Relaxed point defects in SiC2N4 (Pn-3m)

Each is one defect in a periodic cell, named by the atoms that it adds and removes. Nearby atoms may have rearranged, and its site needn't be the most stable one. Unless it was free, the lattice is the bulk crystal's, which may come from another functional.

One interstitial Cu atom (C16CuN32Si8, charge +2, atomic moments summing to 0.8 μB), loosely relaxed in r2SCAN:
57
Lattice="6.6413 -6.6413 -6.6413 6.6413 6.6413 -6.6413 6.6413 -6.6413 6.6413" pbc="T T T"
C 13.337 -3.273 -9.968
N 10.622 -0.703 -9.274
N 12.631 -2.628 -9.223
Si 11.642 -1.628 -8.318
N 10.622 -2.683 -7.378
N 12.508 -0.675 -7.255
C 10.032 -3.503 -6.758
C 10.052 3.147 -6.784
C 16.552 -3.4 -6.652
C 13.248 0.02 -6.595
C 12.988 -6.595 -6.522
Cu 10.517 -6.192 -6.12
N 9.481 -4.441 -6.142
N 13.869 -6.032 -5.967
N 15.807 -4.104 -6.014
N 9.335 2.55 -6.026
N 7.289 0.708 -5.939
N 7.012 -5.668 -5.721
Si 14.87 -5.003 -4.962
Si 8.318 1.658 -5.001
Si 8.305 -4.958 -4.943
N 9.408 -6.222 -4.415
N 13.813 -4.068 -4.062
N 7.413 2.737 -4.061
N 15.794 -6.034 -4.027
N 9.254 0.669 -4.014
N 7.802 -3.831 -3.801
C 9.95 -6.828 -3.466
C 13.32 -9.964 -3.279
C 16.534 -6.685 -3.329
C 13.269 -3.296 -3.298
C 9.967 0.004 -3.301
C 7.087 -3.131 -3.101
N 4.159 -0.897 -2.853
N 12.592 -9.233 -2.643
N 10.524 -7.449 -2.634
N 10.669 -0.671 -2.588
N 12.721 -2.53 -2.547
N 6.445 -2.402 -2.373
Si 5.03 -1.727 -1.693
Si 11.608 -8.356 -1.611
Si 11.662 -1.604 -1.6
N 4.139 -2.912 -0.923
N 10.653 -9.346 -0.657
N 12.471 -7.268 -0.684
N 10.739 -2.612 -0.623
N 12.589 -0.572 -0.61
N 5.329 -0.49 -0.41
C 13.21 -6.605 0.009
C 13.134 -13.098 0.144
C 10.033 -3.318 0.056
N 7.33 -5.923 0.709
N 9.329 -4.027 0.734
Si 8.343 -4.995 1.69
N 9.305 -6.04 2.621
N 7.416 -4.036 2.731
C 10.048 -6.78 3.208

One interstitial P atom (C16N32PSi8, charge -1), loosely relaxed in r2SCAN:
57
Lattice="6.6413 -6.6413 -6.6413 6.6413 6.6413 -6.6413 6.6413 -6.6413 6.6413" pbc="T T T"
C 13.16 0.093 -13.148
C 10.033 -0.024 -9.814
N 10.617 -0.85 -9.156
N 12.457 -2.89 -9.137
Si 11.55 -1.856 -8.183
N 10.548 -2.772 -7.198
N 12.573 -0.934 -7.214
C 13.23 -0.089 -6.656
C 9.828 -3.396 -6.459
C 9.684 3.144 -6.166
N 14.502 -5.955 -6.046
N 7.155 0.556 -5.872
N 6.984 -5.783 -5.697
N 9.106 -4.006 -5.714
N 16.19 -3.803 -5.646
N 9.477 2.082 -5.545
Si 15.169 -4.93 -4.907
Si 8.203 1.332 -4.784
Si 8.073 -4.917 -4.743
N 13.969 -4.1 -4.064
N 7.264 2.422 -3.891
N 8.963 -5.978 -3.781
N 16.087 -5.836 -3.822
N 7.219 -3.89 -3.731
N 8.824 0.132 -3.748
C 9.758 -6.744 -3.297
C 13.399 -3.37 -3.29
N 4.781 0.234 -3.253
C 6.489 -3.088 -3.188
C 9.813 -0.316 -3.218
C 6.539 3.075 -3.189
N 12.608 -9.293 -2.776
N 10.524 -7.531 -2.795
N 10.793 -0.789 -2.689
N 5.747 -2.33 -2.621
N 12.796 -2.663 -2.522
Si 5.07 -0.895 -1.965
Si 11.633 -8.318 -1.808
Si 11.759 -1.684 -1.64
N 6.432 -0.221 -1.131
N 12.585 -7.189 -1.003
P 3.138 -1.063 -1.002
N 10.827 -9.302 -0.704
N 10.772 -2.658 -0.678
N 12.646 -0.651 -0.662
C 7.109 0.247 -0.259
C 9.801 -3.162 -0.173
C 13.194 -6.655 -0.099
N 3.356 -2.517 -0.119
C 10.177 -9.88 0.132
N 8.814 -3.655 0.331
N 7.253 -5.902 0.554
Si 8.273 -4.863 1.393
N 9.605 -5.716 1.946
C 10.483 -6.067 2.707
N 7.432 -4.148 2.668
C 6.691 -3.39 3.249

One interstitial P atom (C16N32PSi8, charge +1), loosely relaxed in r2SCAN:
57
Lattice="6.6413 -6.6413 -6.6413 6.6413 6.6413 -6.6413 6.6413 -6.6413 6.6413" pbc="T T T"
N 12.767 -2.437 -9.37
N 10.564 -0.808 -9.128
Si 11.804 -1.581 -8.297
N 12.741 -0.439 -7.49
N 11.135 -2.644 -7.168
C 9.898 3.224 -6.934
C 16.382 -3.405 -6.592
C 13.05 -6.65 -6.535
C 10.542 -3.214 -6.292
P 6.259 -4.592 -6.221
N 6.989 0.905 -6.202
N 9.184 2.563 -6.222
N 15.861 -4.227 -5.881
N 13.73 -5.98 -5.799
N 7.626 -5.135 -5.777
N 9.991 -3.792 -5.38
Si 8.129 1.698 -5.251
Si 14.852 -5.14 -4.887
Si 8.833 -4.727 -4.601
N 9.009 0.531 -4.385
N 7.352 2.71 -4.169
N 9.522 -6.156 -4.037
N 15.781 -6.197 -3.978
N 14.007 -4.094 -3.859
C 9.654 -0.264 -3.77
C 10.202 -6.982 -3.483
C 6.728 3.449 -3.449
N 8.131 -3.904 -3.298
C 16.507 -6.808 -3.231
C 13.249 -3.401 -3.245
N 10.303 -1.109 -3.18
N 10.884 -7.857 -2.992
N 4.233 -0.829 -2.952
C 13.316 -10.273 -2.895
C 7.198 -3.233 -2.9
N 12.526 -2.687 -2.578
N 6.297 -2.562 -2.47
N 12.562 -9.885 -2.006
Si 11.253 -1.797 -2.012
Si 5.034 -1.702 -1.751
Si 11.517 -8.581 -1.602
N 12.007 -0.351 -1.247
N 3.966 -2.778 -1.03
C 12.375 0.637 -0.764
N 10.271 -9.227 -0.666
N 12.38 -7.463 -0.689
N 10.438 -2.48 -0.745
N 5.684 -0.656 -0.606
C 13.019 -6.613 -0.121
C 6.704 -6.431 -0.036
C 9.803 -3.149 0.041
N 7.293 -5.748 0.767
N 9.175 -3.763 0.857
Si 8.338 -4.914 1.766
N 9.405 -5.938 2.54
N 7.443 -4.076 2.945
C 10.131 -6.699 3.136

One interstitial P atom (C16N32PSi8, charge +3), loosely relaxed in r2SCAN:
57
Lattice="6.6413 -6.6413 -6.6413 6.6413 6.6413 -6.6413 6.6413 -6.6413 6.6413" pbc="T T T"
C 13.418 -3.067 -9.871
C 10.066 0.264 -9.848
N 12.869 -2.284 -9.111
N 10.832 -0.352 -9.128
Si 11.846 -1.312 -8.221
N 10.749 -2.481 -7.374
C 9.977 -3.29 -7.032
N 12.611 -0.477 -6.969
N 7.442 -5.805 -6.783
N 9.084 -4.195 -6.785
C 16.381 -3.153 -6.656
C 10.074 3.175 -6.636
N 14.023 -6.02 -5.888
N 15.739 -3.835 -5.902
N 7.121 0.861 -5.948
N 9.298 2.583 -5.923
Si 8.314 -5.05 -5.342
Si 8.208 1.725 -4.957
Si 14.865 -4.921 -4.918
N 9.352 -6.111 -4.586
N 7.37 -4.079 -4.429
N 13.763 -4.048 -3.952
N 9.047 0.621 -3.968
N 7.333 2.814 -3.979
N 15.959 -5.758 -3.917
C 10.002 -6.75 -3.76
C 6.794 -3.501 -3.507
C 3.613 -0.27 -3.368
C 9.65 -0.135 -3.253
C 12.985 -3.491 -3.222
N 10.663 -7.401 -2.991
N 4.331 -0.989 -2.736
N 6.233 -2.935 -2.62
C 13.456 -10.177 -2.547
N 12.185 -2.942 -2.48
N 10.254 -0.91 -2.529
N 12.639 -9.361 -2.336
Si 11.437 -8.158 -1.662
Si 5.244 -1.926 -1.637
Si 11.204 -1.917 -1.606
P 1.943 1.315 -1.451
N 10.378 -9.094 -0.785
N 12.364 -7.084 -0.797
N 4.214 -2.874 -0.709
N 6.208 -0.92 -0.7
N 12.357 -0.81 -0.748
N 10.355 -2.682 -0.365
C 13.171 -0.047 -0.395
C 13.072 -6.435 -0.042
C 6.793 -0.145 0.027
C 6.527 -6.439 0.5
C 9.682 -3.222 0.479
N 7.051 -5.753 1.362
N 8.997 -3.728 1.355
Si 8.37 -5.07 2.14
N 9.52 -6.168 2.636
N 7.728 -4.451 3.886

One interstitial P atom (C16N32PSi8, atomic moments summing to 0.5 μB), loosely relaxed in r2SCAN:
57
Lattice="6.6413 -6.6413 -6.6413 6.6413 6.6413 -6.6413 6.6413 -6.6413 6.6413" pbc="T T T"
N 12.334 -2.748 -9.218
N 10.393 -0.784 -9.226
Si 11.454 -1.671 -8.265
N 12.507 -0.618 -7.471
N 10.57 -2.55 -7.117
C 13.024 -6.522 -6.637
C 16.579 -3.453 -6.624
C 6.672 -0.142 -6.574
C 9.774 3.387 -6.642
C 9.959 -3.175 -6.288
N 7.728 -5.818 -6.105
N 13.682 -5.835 -5.894
N 15.809 -4.08 -5.938
N 7.336 0.579 -5.869
N 9.106 2.691 -5.917
N 9.361 -3.769 -5.413
Si 14.763 -4.949 -4.938
Si 8.218 1.656 -4.913
Si 8.354 -4.948 -4.742
N 15.65 -6.01 -3.969
N 13.888 -3.876 -3.973
N 7.163 2.572 -3.965
N 7.088 -4.27 -3.872
N 9.275 0.794 -3.925
N 9.254 -5.98 -3.766
C 16.354 -6.708 -3.281
C 6.437 3.243 -3.273
C 10.001 -6.739 -3.191
C 13.393 -3.056 -3.233
C 10.041 0.174 -3.223
C 6.544 -3.494 -3.116
N 4.078 -0.912 -2.97
N 12.68 -9.448 -2.601
N 10.737 -7.502 -2.616
N 12.924 -2.215 -2.498
N 10.816 -0.432 -2.524
N 5.988 -2.758 -2.34
Si 4.869 -1.673 -1.682
Si 11.694 -8.487 -1.623
Si 11.757 -1.435 -1.53
P 1.864 0.527 -1.019
N 10.771 -2.616 -0.819
N 10.71 -9.474 -0.674
N 3.776 -2.536 -0.731
N 5.695 -0.541 -0.741
N 12.657 -7.517 -0.633
N 12.463 -0.509 -0.279
C 0.31 0.05 -0.275
C 6.607 -6.581 -0.16
C 10.025 -3.26 -0.125
N 7.349 -5.886 0.49
N 9.263 -3.921 0.542
Si 8.379 -4.995 1.487
N 9.446 -6.056 2.266
N 7.477 -4.133 2.622
C 10.079 -6.792 2.983
C 6.754 -3.464 3.323

One interstitial P atom (C16N32PSi8, charge +2, atomic moments summing to 0.5 μB), loosely relaxed in r2SCAN:
57
Lattice="6.6413 -6.6413 -6.6413 6.6413 6.6413 -6.6413 6.6413 -6.6413 6.6413" pbc="T T T"
C 13.376 -3.059 -9.911
N 12.666 -2.41 -9.169
N 10.424 -0.753 -9.098
Si 11.634 -1.499 -8.236
N 10.787 -2.704 -7.2
N 12.392 -0.502 -7.154
C 6.78 6.373 -6.767
C 10.142 -3.557 -6.732
C 6.591 0.157 -6.45
C 16.492 -3.326 -6.411
C 13.069 0.196 -6.431
N 7.792 -6.24 -6.346
N 9.443 -4.56 -6.338
N 13.844 -6.047 -5.994
N 9.304 2.826 -6.015
N 15.764 -4.066 -5.797
N 7.335 0.885 -5.839
Si 8.392 -5.188 -4.985
Si 8.359 1.897 -4.971
Si 14.743 -5.088 -4.939
N 7.28 -4.101 -4.493
N 13.67 -4.161 -4.003
N 9.367 0.972 -3.972
N 7.45 2.964 -4.011
N 15.669 -6.069 -3.914
N 9.268 -6.042 -3.913
C 6.675 -3.459 -3.633
C 13.002 -3.448 -3.305
C 9.987 0.221 -3.269
C 9.956 -6.72 -3.155
C 16.375 -6.717 -3.193
N 4.304 -0.776 -3.073
C 13.326 -9.999 -2.901
N 6.07 -2.828 -2.83
N 12.301 -2.741 -2.609
N 10.637 -0.514 -2.554
N 10.615 -7.376 -2.414
N 12.613 -9.264 -2.267
Si 5.076 -1.749 -1.932
Si 11.368 -1.723 -1.682
Si 11.595 -8.293 -1.337
N 3.975 -2.653 -1.039
N 6.076 -0.835 -0.943
P 2.415 0.817 -0.882
N 10.355 -2.492 -0.621
N 12.564 -0.881 -0.626
N 10.587 -9.221 -0.371
N 12.478 -7.21 -0.412
C 3.334 -3.245 -0.197
C 6.643 -0.123 -0.144
C 9.669 -3.141 0.137
N 7.062 -5.735 0.942
N 8.964 -3.749 0.897
Si 8.195 -4.896 1.868
N 9.34 -5.984 2.471
C 10.139 -6.708 3.011
N 7.432 -4.123 3.165

One interstitial P atom (C16N32PSi8, charge -2, atomic moments summing to 0.5 μB), loosely relaxed in r2SCAN:
57
Lattice="6.6413 -6.6413 -6.6413 6.6413 6.6413 -6.6413 6.6413 -6.6413 6.6413" pbc="T T T"
C 13.198 -3.396 -9.724
N 10.631 -0.648 -9.231
N 12.546 -2.628 -9.056
Si 11.6 -1.54 -8.166
N 12.6 -0.494 -7.312
N 10.623 -2.391 -7.096
C 16.5 -3.384 -6.749
C 6.501 -0.073 -6.472
C 9.757 3.243 -6.474
C 9.846 -3.018 -6.401
N 13.909 -6.105 -6.071
N 7.253 -5.872 -6.054
N 15.813 -4.122 -6.084
N 9.073 -3.588 -5.672
N 7.201 0.527 -5.69
N 9.09 2.531 -5.748
Si 14.856 -5.113 -5.101
Si 8.164 -4.921 -5.03
Si 8.193 1.524 -4.746
N 15.864 -6.08 -4.139
N 9.289 -5.84 -4.093
N 13.882 -4.173 -4.11
N 7.125 -4.187 -3.899
N 9.197 0.566 -3.801
N 7.213 2.464 -3.731
C 13.337 -9.821 -3.354
C 16.571 -6.681 -3.364
C 9.937 -6.56 -3.381
C 13.189 -3.495 -3.377
C 6.398 -3.528 -3.196
C 10.002 -0.063 -3.138
N 3.77 -0.969 -2.844
N 10.609 -7.281 -2.666
N 12.459 -2.861 -2.659
N 12.593 -9.209 -2.611
N 5.668 -2.913 -2.453
N 10.786 -0.689 -2.475
Si 11.547 -8.273 -1.684
Si 4.667 -1.764 -1.69
Si 11.963 -1.592 -1.59
P 2.471 0.634 -1.252
N 13.236 -0.671 -1.161
N 10.531 -9.294 -0.797
N 5.738 -0.783 -0.762
N 12.447 -7.318 -0.613
C 0.778 0.152 -0.577
N 3.782 -2.69 -0.538
N 11.067 -2.43 -0.378
C 6.684 -6.377 -0.056
C 6.491 -0.124 -0.095
C 10.299 -3.17 0.204
N 7.397 -5.599 0.525
N 9.551 -3.896 0.822
Si 8.45 -4.883 1.691
N 9.199 -6.064 2.549
N 7.436 -3.765 2.54
C 9.543 -6.611 3.685

One interstitial P atom (C16N32PSi8, charge -3), loosely relaxed in r2SCAN:
57
Lattice="6.6413 -6.6413 -6.6413 6.6413 6.6413 -6.6413 6.6413 -6.6413 6.6413" pbc="T T T"
C 10.158 0.27 -9.911
N 12.327 -2.783 -9.221
N 10.676 -0.581 -9.218
Si 11.49 -1.694 -8.223
N 12.623 -0.842 -7.285
N 10.397 -2.493 -7.244
C 13.419 -0.176 -6.66
C 13.66 -6.4 -6.616
C 9.715 2.967 -6.625
C 9.667 -3.084 -6.453
P 10.134 -6.84 -6.265
N 16.198 -3.612 -5.968
N 14.346 -5.661 -5.904
N 6.951 0.431 -5.945
N 8.971 2.312 -5.89
N 6.943 -5.552 -5.698
N 8.904 -3.595 -5.68
Si 15.256 -4.628 -4.996
Si 7.962 1.382 -4.977
Si 8.181 -4.841 -4.652
C 10.145 -6.796 -4.443
N 9.242 -5.898 -3.956
N 16.294 -5.519 -3.962
N 14.295 -3.625 -3.992
N 8.883 0.357 -3.954
N 6.968 2.337 -3.96
N 10.905 -7.531 -3.608
N 7.288 -3.951 -3.506
C 13.537 -2.997 -3.291
C 9.737 -0.159 -3.273
C 6.338 3.102 -3.269
C 3.522 -0.174 -3.24
N 12.769 -9.408 -2.784
C 6.641 -3.301 -2.69
N 12.788 -2.348 -2.592
N 10.591 -0.687 -2.591
N 4.176 -0.837 -2.488
Si 11.569 -8.215 -2.326
N 6.024 -2.682 -1.858
Si 11.696 -1.513 -1.593
N 10.547 -9.135 -1.238
N 12.483 -7.211 -1.216
Si 4.865 -1.542 -1.005
N 3.791 -3.059 -0.718
N 10.838 -2.644 -0.662
N 6.38 -0.474 -0.691
N 12.494 -0.43 -0.604
C 10.059 -9.698 -0.29
C 13.042 -6.717 -0.27
C 10.17 -3.433 -0.03
C 13.079 -12.97 0.178
N 7.578 -6.176 0.618
N 9.524 -4.227 0.612
Si 8.554 -5.201 1.624
N 7.563 -4.197 2.533
N 9.532 -6.172 2.566
C 6.831 -3.468 3.18

One interstitial Al atom (AlC16N32Si8, charge +1), loosely relaxed in r2SCAN:
57
Lattice="6.6413 -6.6413 -6.6413 6.6413 6.6413 -6.6413 6.6413 -6.6413 6.6413" pbc="T T T"
C 13.259 -3.258 -9.926
C 9.981 0.147 -9.864
N 12.528 -2.639 -9.183
N 10.776 -0.495 -9.214
Si 11.601 -1.587 -8.259
N 10.412 -2.55 -7.417
N 12.528 -0.803 -7.102
C 9.867 -3.381 -6.767
C 13.244 -0.087 -6.435
N 14.369 -6.12 -6.155
N 9.443 -4.341 -6.096
N 7.319 0.897 -6.059
N 7.159 -5.962 -5.976
N 9.332 2.765 -5.922
N 15.845 -3.832 -5.779
Al 10.962 -5.766 -5.732
Si 8.225 -5.068 -5.074
Si 14.91 -5.013 -5.005
Si 8.307 1.78 -5.009
N 9.418 -6.103 -4.318
N 13.598 -4.256 -4.247
N 9.22 0.719 -4.067
N 7.52 -3.993 -4.035
N 7.346 2.762 -4.017
N 15.843 -5.823 -3.85
C 13.07 -3.476 -3.475
C 9.836 -6.768 -3.352
C 6.646 -3.397 -3.431
C 9.893 -0.01 -3.38
C 13.231 -9.901 -3.271
C 3.445 0.077 -3.208
N 5.783 -2.809 -2.839
N 12.495 -9.16 -2.655
N 12.485 -2.727 -2.734
N 10.562 -0.75 -2.697
N 10.372 -7.418 -2.513
N 4.224 -0.554 -2.528
Si 11.522 -1.752 -1.748
Si 5.16 -1.694 -1.708
Si 11.582 -8.254 -1.575
N 6.497 -0.966 -0.969
N 12.511 -7.086 -0.811
N 12.558 -0.791 -0.796
N 10.569 -2.707 -0.744
N 4.21 -2.525 -0.589
N 10.786 -9.229 -0.472
C 7.082 -0.208 -0.226
C 13.238 -6.426 -0.099
C 13.18 -0.063 -0.072
C 9.889 -3.374 0
C 3.447 -3.216 0.049
C 9.985 -9.862 0.178
N 9.207 -4.046 0.735
N 7.314 -6.042 0.894
Si 8.293 -4.992 1.791
N 7.32 -3.99 2.75
N 9.314 -5.9 2.786

One interstitial Al atom (AlC16N32Si8, charge -1), loosely relaxed in r2SCAN:
57
Lattice="6.6413 -6.6413 -6.6413 6.6413 6.6413 -6.6413 6.6413 -6.6413 6.6413" pbc="T T T"
C 10.326 0.029 -10.019
N 10.976 -0.69 -9.3
N 12.497 -2.97 -9.005
Si 11.532 -1.837 -8.187
N 10.189 -2.566 -7.485
N 12.485 -1.033 -7.036
C 9.458 -3.257 -6.799
C 13.492 -6.595 -6.552
C 13.209 -0.26 -6.453
N 8.573 -3.866 -6.229
N 7.312 0.772 -6.068
N 16.099 -3.907 -6.011
N 14.293 -5.978 -5.89
N 9.262 2.7 -5.811
N 7.087 -6.116 -5.735
Si 8.117 -4.975 -4.987
Si 15.265 -4.928 -4.979
Si 8.272 1.611 -4.974
Al 11.249 -4.875 -4.751
N 9.506 -5.599 -4.309
N 16.371 -5.874 -4.124
N 9.262 0.533 -4.112
N 7.149 -4.092 -3.886
N 7.306 2.467 -3.878
N 14.416 -3.992 -3.845
C 10.468 -6.282 -3.591
C 9.99 -0.161 -3.439
C 6.534 -3.33 -3.186
C 13.607 -3.325 -3.24
C 3.326 0.101 -3.189
C 6.586 3.088 -3.131
N 12.551 -9.036 -2.912
N 10.288 -7.274 -2.763
N 10.721 -0.867 -2.783
N 12.85 -2.644 -2.588
N 5.908 -2.58 -2.466
N 4.052 -0.535 -2.46
Si 11.51 -8.072 -1.933
Si 11.65 -1.815 -1.731
Si 5.009 -1.544 -1.491
N 12.566 -7.076 -1
N 10.64 -2.916 -0.93
N 10.793 -9.151 -0.817
N 12.398 -0.817 -0.602
N 6.064 -0.59 -0.574
N 4.014 -2.444 -0.458
C 13.254 -6.483 -0.21
C 9.94 -3.552 -0.175
C 10.121 -9.843 -0.1
C 13.08 -0.136 0.135
C 3.318 -3.198 0.181
N 9.237 -4.208 0.557
N 7.283 -6.149 0.809
Si 8.248 -5.043 1.652
N 7.289 -3.944 2.483
N 9.244 -5.891 2.734
C 6.595 -3.172 3.117

One interstitial Al atom (AlC16N32Si8, charge -3), loosely relaxed in r2SCAN:
57
Lattice="6.6413 -6.6413 -6.6413 6.6413 6.6413 -6.6413 6.6413 -6.6413 6.6413" pbc="T T T"
C 13.185 -3.256 -9.936
C 9.96 0.143 -9.85
N 12.496 -2.547 -9.223
N 10.545 -0.621 -9.118
Si 11.53 -1.642 -8.195
N 10.554 -2.646 -7.259
N 12.512 -0.716 -7.173
C 19.653 -6.436 -6.663
C 9.825 -3.299 -6.538
C 13.264 -0.048 -6.504
N 9.197 2.521 -6.141
N 14.132 -5.734 -5.993
N 6.974 -5.636 -5.994
N 7.056 0.77 -5.89
N 9.086 -3.914 -5.815
N 16.099 -3.785 -5.843
Si 8.217 1.774 -5.106
Si 15.057 -4.801 -4.985
Si 8.233 -5.125 -4.906
N 9.25 -6.464 -4.754
C 10.205 -7.188 -4.086
N 16.006 -5.761 -3.955
N 14.059 -3.815 -4.02
N 9.056 0.703 -4.022
N 7.22 2.688 -4
N 7.519 -4.375 -3.582
C 9.764 -0.014 -3.373
C 13.323 -3.175 -3.312
C 3.496 -0.114 -3.328
C 6.811 -3.508 -3.034
N 12.538 -9.168 -2.803
N 10.491 -7.122 -2.807
N 4.259 -0.856 -2.781
N 10.478 -0.756 -2.719
N 12.586 -2.519 -2.611
N 6.159 -2.683 -2.468
Si 11.517 -8.086 -1.922
Si 11.494 -1.606 -1.695
Si 5.008 -1.68 -1.359
N 12.56 -7.161 -0.95
N 6.524 -0.667 -0.935
N 10.633 -9.104 -0.849
N 4.229 -3.169 -0.809
N 10.592 -2.658 -0.722
N 12.341 -0.545 -0.703
C 7.024 0.1 -0.162
C 13.134 -6.512 -0.102
C 10.039 -9.762 -0.036
C 9.952 -3.387 -0.002
C 3.279 -3.063 0.124
N 9.325 -4.118 0.725
Al 3.558 -1.108 0.65
N 7.379 -6.056 0.831
Si 8.378 -5.061 1.776
N 7.409 -4.017 2.682
N 9.347 -5.981 2.77
C 6.642 -3.267 3.252

One interstitial Al atom (AlC16N32Si8, charge -2, atomic moments summing to 0.3 μB), loosely relaxed in r2SCAN:
57
Lattice="6.6413 -6.6413 -6.6413 6.6413 6.6413 -6.6413 6.6413 -6.6413 6.6413" pbc="T T T"
C 13.149 -0.021 -13.126
C 10.178 0.039 -10.052
N 10.91 -0.666 -9.382
N 12.554 -2.861 -9.096
Si 11.576 -1.742 -8.279
N 10.345 -2.548 -7.459
N 12.541 -0.893 -7.173
C 9.594 -3.193 -6.756
C 13.242 -0.14 -6.54
C 12.872 -6.356 -6.296
N 8.74 -3.775 -6.123
N 14.114 -5.981 -5.977
N 15.99 -3.926 -5.973
N 7.305 0.683 -6.021
N 9.282 2.61 -5.887
N 7.174 -5.992 -5.738
Al 11.577 -5.437 -5.03
Si 15.022 -4.986 -5.044
Si 8.288 1.592 -4.998
Si 8.302 -4.967 -4.946
N 9.728 -5.745 -4.52
N 16.138 -5.889 -4.092
N 9.247 0.545 -4.071
N 7.319 2.516 -3.959
N 14.293 -3.931 -3.868
C 10.588 -6.441 -3.683
N 7.463 -4.154 -3.711
C 9.965 -0.118 -3.361
C 3.319 -0.007 -3.271
C 13.528 -3.267 -3.217
C 6.621 3.158 -3.211
C 6.725 -3.382 -3.125
N 12.488 -9.058 -2.864
N 10.272 -7.241 -2.704
N 10.694 -0.793 -2.674
N 4.049 -0.734 -2.652
N 6 -2.637 -2.514
N 12.802 -2.579 -2.524
Si 11.443 -8.115 -1.865
Si 11.66 -1.727 -1.64
Si 5.073 -1.564 -1.523
N 12.507 -7.138 -0.924
N 10.698 -9.192 -0.787
N 10.681 -2.794 -0.761
N 4.016 -2.626 -0.654
N 12.445 -0.697 -0.564
N 5.987 -0.586 -0.619
C 13.221 -6.553 -0.152
C 10.009 -9.879 -0.067
C 9.956 -3.435 -0.039
C 3.334 -3.321 0.05
N 9.242 -4.099 0.675
N 7.292 -6.042 0.761
Si 8.252 -5.01 1.703
N 7.264 -3.977 2.589
N 9.214 -5.917 2.743
C 6.551 -3.192 3.186

One interstitial Al atom (AlC16N32Si8, atomic moments summing to 0.5 μB), loosely relaxed in r2SCAN:
57
Lattice="6.6413 -6.6413 -6.6413 6.6413 6.6413 -6.6413 6.6413 -6.6413 6.6413" pbc="T T T"
C 10.186 0.044 -9.905
N 12.618 -2.793 -9.173
N 10.795 -0.72 -9.196
Si 11.631 -1.813 -8.218
N 10.524 -2.787 -7.387
N 12.578 -0.97 -7.104
C 9.699 -3.435 -6.787
C 13.713 -6.478 -6.745
C 13.225 -0.211 -6.423
N 8.847 -4.078 -6.214
N 7.459 0.903 -6.18
N 14.459 -5.793 -6.085
N 7.054 -6.15 -5.94
N 9.445 2.787 -5.949
N 16.269 -3.757 -5.772
Si 8.051 -5.078 -5.096
Si 8.415 1.762 -5.085
Si 15.268 -4.842 -4.949
Al 11.211 -5.962 -4.439
N 9.298 -5.896 -4.244
N 9.351 0.686 -4.18
N 7.09 -4.14 -4.073
N 7.442 2.686 -4.061
N 16.228 -5.823 -3.971
N 14.215 -3.947 -3.972
C 9.938 -0.097 -3.471
C 13.333 -3.401 -3.354
C 13.152 -9.927 -3.266
C 6.561 -3.352 -3.327
C 6.712 3.274 -3.299
C 9.431 -6.726 -3.203
C 3.404 0.11 -3.186
N 10.687 -7.053 -2.918
N 10.525 -0.89 -2.774
N 12.433 -2.882 -2.733
N 12.432 -9.181 -2.645
N 6.017 -2.579 -2.576
N 4.215 -0.489 -2.519
Si 11.541 -8.024 -1.786
Si 11.452 -1.886 -1.775
Si 5.211 -1.48 -1.583
N 12.631 -7.017 -0.967
N 10.426 -2.87 -0.862
N 12.415 -0.947 -0.757
N 6.359 -0.524 -0.795
N 10.501 -8.775 -0.693
N 4.289 -2.31 -0.428
C 13.359 -6.386 -0.238
C 9.764 -3.476 -0.053
C 13.057 -0.219 -0.037
C 10.063 -9.603 0.074
C 3.542 -3.094 0.116
N 9.087 -4.084 0.742
N 7.223 -6.117 0.933
Si 8.191 -5.043 1.805
N 9.24 -5.921 2.796
N 7.219 -4.049 2.763

One interstitial Al atom (AlC16N32Si8, charge +3), loosely relaxed in r2SCAN:
57
Lattice="6.6413 -6.6413 -6.6413 6.6413 6.6413 -6.6413 6.6413 -6.6413 6.6413" pbc="T T T"
N 12.541 -2.323 -9.619
N 10.438 -0.484 -9.488
Si 11.632 -1.332 -8.631
N 12.531 -0.331 -7.647
N 10.73 -2.418 -7.542
C 9.997 3.063 -6.878
C 10.414 -3.217 -6.741
C 7.074 -6.535 -6.56
C 16.166 -3.426 -6.545
C 6.584 -0.219 -6.406
N 9.277 2.47 -6.116
N 7.986 -5.956 -5.99
N 15.252 -4.004 -5.975
N 13.042 -5.866 -5.837
N 10.211 -4.108 -5.848
N 7.321 0.527 -5.813
Si 8.856 -4.965 -4.991
Al 11.627 -4.985 -4.977
Si 14.384 -4.998 -4.975
Si 8.303 1.646 -4.994
N 7.335 2.768 -4.162
N 10.188 -5.838 -4.119
N 13.05 -4.127 -4.102
N 15.265 -5.991 -3.986
N 7.984 -3.961 -4.005
N 9.286 0.814 -3.884
C 6.62 3.533 -3.567
C 16.193 -6.554 -3.42
C 7.065 -3.397 -3.428
C 10.375 -6.733 -3.227
C 12.853 -3.232 -3.213
C 10.011 0.236 -3.116
N 4.085 -0.993 -2.989
N 6.189 -2.824 -2.843
N 10.673 -7.538 -2.425
N 12.538 -2.431 -2.416
N 12.489 -9.609 -2.331
N 10.744 -0.335 -2.329
Si 4.981 -1.985 -1.995
Si 11.584 -8.622 -1.339
Si 11.638 -1.331 -1.337
N 4.082 -2.995 -1.021
N 5.876 -0.907 -0.895
N 10.398 -9.481 -0.482
N 12.846 -0.482 -0.499
N 12.479 -7.624 -0.348
N 10.739 -2.308 -0.331
C 6.615 -6.384 -0.224
C 6.198 -0.113 -0.092
C 10.005 -3.084 0.252
N 7.333 -5.787 0.536
N 9.278 -3.839 0.845
Si 8.299 -4.962 1.664
N 9.278 -6.076 2.494
N 7.315 -4.137 2.778
C 9.999 -6.845 3.077
C 6.586 -3.549 3.535
